Relaxed structures from a DFT study of interstitial C at the asymmetric 35.4° grain boundary (1 -4 1)/(-11 -4 5) (Σ27) in bcc Mo

They can include metastable forms and reference structures, such as a clean host or a free molecule. Learned potentials proposed many of the starting structures, and made any amorphous part.

The boundary with its guests taken out again (Mo248), relaxed in r2SCAN:
248
Lattice="10.4499 0 -0.0084 0.475 12.0915 0.0057 -4.5165 2.2104 31.1541" pbc="T T T"
Mo 3.099 3.474 0.323
Mo 8.324 3.475 0.323
Mo 4.978 7.496 0.408
Mo 10.203 7.496 0.408
Mo 1.662 11.531 0.382
Mo 6.887 11.531 0.382
Mo 0.249 2.351 1.079
Mo 5.474 2.351 1.079
Mo 2.128 6.385 1.134
Mo 7.353 6.385 1.134
Mo 4.036 10.399 1.165
Mo 9.261 10.399 1.165
Mo 2.615 1.228 1.817
Mo 7.84 1.228 1.817
Mo 4.501 5.269 1.83
Mo 9.726 5.269 1.83
Mo 1.173 9.283 1.912
Mo 6.398 9.283 1.912
Mo 1.656 4.154 2.531
Mo 6.881 4.154 2.531
Mo 0.242 12.2 2.594
Mo 5.467 12.2 2.594
Mo 3.537 8.167 2.657
Mo 8.762 8.167 2.657
Mo 4.049 3.038 3.268
Mo 9.274 3.038 3.269
Mo 0.668 7.054 3.383
Mo 5.893 7.054 3.383
Mo 2.61 11.07 3.358
Mo 7.835 11.07 3.358
Mo 1.254 1.906 4.022
Mo 6.479 1.906 4.022
Mo 3.041 5.965 4.093
Mo 8.266 5.966 4.093
Mo 4.989 9.926 4.161
Mo 10.214 9.926 4.161
Mo 3.598 0.808 4.757
Mo 8.822 0.808 4.757
Mo 0.168 4.823 4.756
Mo 5.393 4.823 4.755
Mo 2.07 8.775 4.935
Mo 7.295 8.775 4.936
Mo 2.645 3.858 5.411
Mo 7.87 3.858 5.411
Mo 1.246 11.778 5.525
Mo 6.471 11.778 5.525
Mo 4.412 7.625 5.712
Mo 9.638 7.625 5.713
Mo -0.041 2.572 6.113
Mo 5.184 2.573 6.113
Mo 3.475 10.493 6.248
Mo 8.7 10.495 6.247
Mo 1.342 6.301 6.421
Mo 6.566 6.301 6.421
Mo 2.625 2.153 7.111
Mo 7.849 2.153 7.11
Mo 0.866 9.749 7.341
Mo 6.095 9.749 7.344
Mo 4.833 12.249 7.527
Mo -0.392 12.25 7.528
Mo 3.983 5.141 7.595
Mo 9.207 5.142 7.594
Mo 2.728 7.792 7.787
Mo 7.953 7.792 7.787
Mo 0.037 2.937 8.495
Mo 5.262 2.936 8.495
Mo 1.937 12.542 8.565
Mo 7.162 12.542 8.565
Mo -0.231 7.957 8.892
Mo 4.993 7.957 8.891
Mo 3.418 10.34 8.913
Mo 8.643 10.34 8.913
Mo 1.138 5.678 9.139
Mo 6.362 5.678 9.139
Mo 2.464 3.402 9.509
Mo 7.689 3.403 9.509
Mo -1.372 1.086 9.875
Mo 3.853 1.086 9.875
Mo 0.577 10.809 10.035
Mo 5.802 10.808 10.036
Mo 2.021 8.524 10.248
Mo 7.246 8.524 10.248
Mo 3.473 6.231 10.394
Mo 8.698 6.231 10.394
Mo -0.387 3.96 10.758
Mo 4.838 3.96 10.758
Mo 1.033 1.579 11.049
Mo 6.258 1.578 11.049
Mo 2.938 11.36 11.298
Mo 8.163 11.36 11.298
Mo -0.826 9.031 11.49
Mo 4.399 9.031 11.49
Mo 0.601 6.746 11.682
Mo 5.827 6.746 11.682
Mo 1.998 4.447 11.958
Mo 7.223 4.447 11.958
Mo 3.414 2.137 12.253
Mo 8.638 2.137 12.253
Mo 0.093 11.878 12.513
Mo 5.318 11.878 12.513
Mo 1.537 9.565 12.738
Mo 6.762 9.565 12.738
Mo 2.966 7.257 12.943
Mo 8.191 7.257 12.943
Mo -0.846 4.978 13.2
Mo 4.379 4.978 13.2
Mo 0.566 2.654 13.471
Mo 5.791 2.654 13.471
Mo 2.474 12.415 13.742
Mo 7.699 12.415 13.742
Mo -1.317 10.086 13.98
Mo 3.908 10.086 13.98
Mo 0.111 7.785 14.209
Mo 5.336 7.785 14.209
Mo 1.528 5.492 14.437
Mo 6.753 5.492 14.437
Mo 2.944 3.181 14.696
Mo 8.169 3.181 14.696
Mo -0.375 12.941 14.961
Mo 4.85 12.941 14.961
Mo 1.062 10.616 15.216
Mo 6.287 10.616 15.216
Mo 2.481 8.307 15.46
Mo 7.706 8.307 15.46
Mo -1.323 6.01 15.689
Mo 3.902 6.01 15.689
Mo 0.096 3.702 15.933
Mo 5.321 3.702 15.933
Mo 1.533 1.377 16.188
Mo 6.758 1.377 16.188
Mo -1.786 11.137 16.453
Mo 3.439 11.137 16.453
Mo -0.37 8.826 16.713
Mo 4.855 8.826 16.713
Mo 1.047 6.532 16.941
Mo 6.272 6.532 16.941
Mo 2.475 4.232 17.17
Mo 7.7 4.232 17.17
Mo -1.316 1.902 17.407
Mo 3.909 1.902 17.407
Mo 0.593 11.664 17.678
Mo 5.818 11.664 17.678
Mo 2.005 9.339 17.949
Mo 7.229 9.339 17.949
Mo -1.808 7.061 18.206
Mo 3.417 7.061 18.206
Mo -0.378 4.753 18.411
Mo 4.847 4.753 18.411
Mo 1.066 2.44 18.636
Mo 6.29 2.439 18.636
Mo -2.255 12.181 18.896
Mo 2.97 12.181 18.896
Mo -0.84 9.871 19.191
Mo 4.385 9.871 19.191
Mo 0.557 7.572 19.468
Mo 5.782 7.572 19.468
Mo 1.985 5.287 19.659
Mo 7.21 5.287 19.66
Mo -1.78 2.957 19.852
Mo 3.445 2.957 19.852
Mo 0.125 12.739 20.1
Mo 5.35 12.739 20.1
Mo 1.545 10.357 20.392
Mo 6.77 10.357 20.392
Mo -2.315 8.087 20.755
Mo 2.91 8.087 20.755
Mo -0.863 5.794 20.901
Mo 4.362 5.794 20.901
Mo 0.581 3.509 21.114
Mo 5.806 3.509 21.114
Mo 2.53 13.232 21.274
Mo 7.755 13.231 21.274
Mo -1.306 10.915 21.641
Mo 3.919 10.915 21.641
Mo 0.021 8.64 22.01
Mo 5.246 8.64 22.01
Mo -2.26 3.978 22.237
Mo 2.966 3.978 22.236
Mo 1.39 6.36 22.258
Mo 6.615 6.361 22.258
Mo -0.779 1.776 22.584
Mo 4.446 1.776 22.585
Mo 1.121 11.381 22.654
Mo 6.346 11.38 22.654
Mo -1.57 6.525 23.362
Mo 3.655 6.525 23.362
Mo 1.55 2.069 23.622
Mo 6.775 2.067 23.622
Mo -2.824 9.176 23.555
Mo 2.4 9.176 23.555
Mo 0.288 4.568 23.806
Mo 5.517 4.569 23.808
Mo -1.465 12.165 24.039
Mo 3.758 12.165 24.039
Mo -0.183 8.017 24.728
Mo 5.041 8.017 24.728
Mo -2.317 3.822 24.903
Mo 2.909 3.825 24.902
Mo 1.2 11.745 25.036
Mo 6.424 11.745 25.036
Mo -3.254 6.692 25.437
Mo 1.972 6.693 25.438
Mo -0.088 2.539 25.625
Mo 5.137 2.54 25.624
Mo -1.487 10.459 25.738
Mo 3.738 10.46 25.738
Mo -0.911 5.542 26.214
Mo 4.314 5.543 26.214
Mo 0.99 9.495 26.394
Mo 6.215 9.494 26.394
Mo -2.439 13.509 26.393
Mo 2.786 13.51 26.392
Mo 1.394 4.392 26.988
Mo 6.619 4.392 26.98
Mo -1.883 8.352 27.056
Mo 3.342 8.353 27.057
Mo -0.096 12.411 27.127
Mo 5.129 12.411 27.128
Mo -1.452 3.248 27.791
Mo 3.773 3.248 27.791
Mo 0.49 7.264 27.766
Mo 5.715 7.264 27.766
Mo -2.891 11.28 27.881
Mo 2.334 11.28 27.881
Mo -2.379 6.151 28.492
Mo 2.846 6.151 28.492
Mo 0.916 2.118 28.555
Mo 6.141 2.118 28.555
Mo -0.498 10.163 28.618
Mo 4.727 10.163 28.618
Mo -0.015 5.035 29.238
Mo 5.21 5.035 29.238
Mo -3.343 9.049 29.32
Mo 1.882 9.049 29.32
Mo -1.456 13.089 29.332
Mo 3.768 13.089 29.332
Mo -2.877 3.918 29.984
Mo 2.347 3.919 29.984
Mo -0.969 7.933 30.016
Mo 4.256 7.933 30.016
Mo 0.909 11.966 30.071
Mo 6.134 11.966 30.071
Mo -3.82 6.821 30.741
Mo 1.405 6.821 30.741
Mo -0.504 2.787 30.767
Mo 4.721 2.787 30.767
Mo -1.94 10.843 30.826
Mo 3.285 10.843 30.826
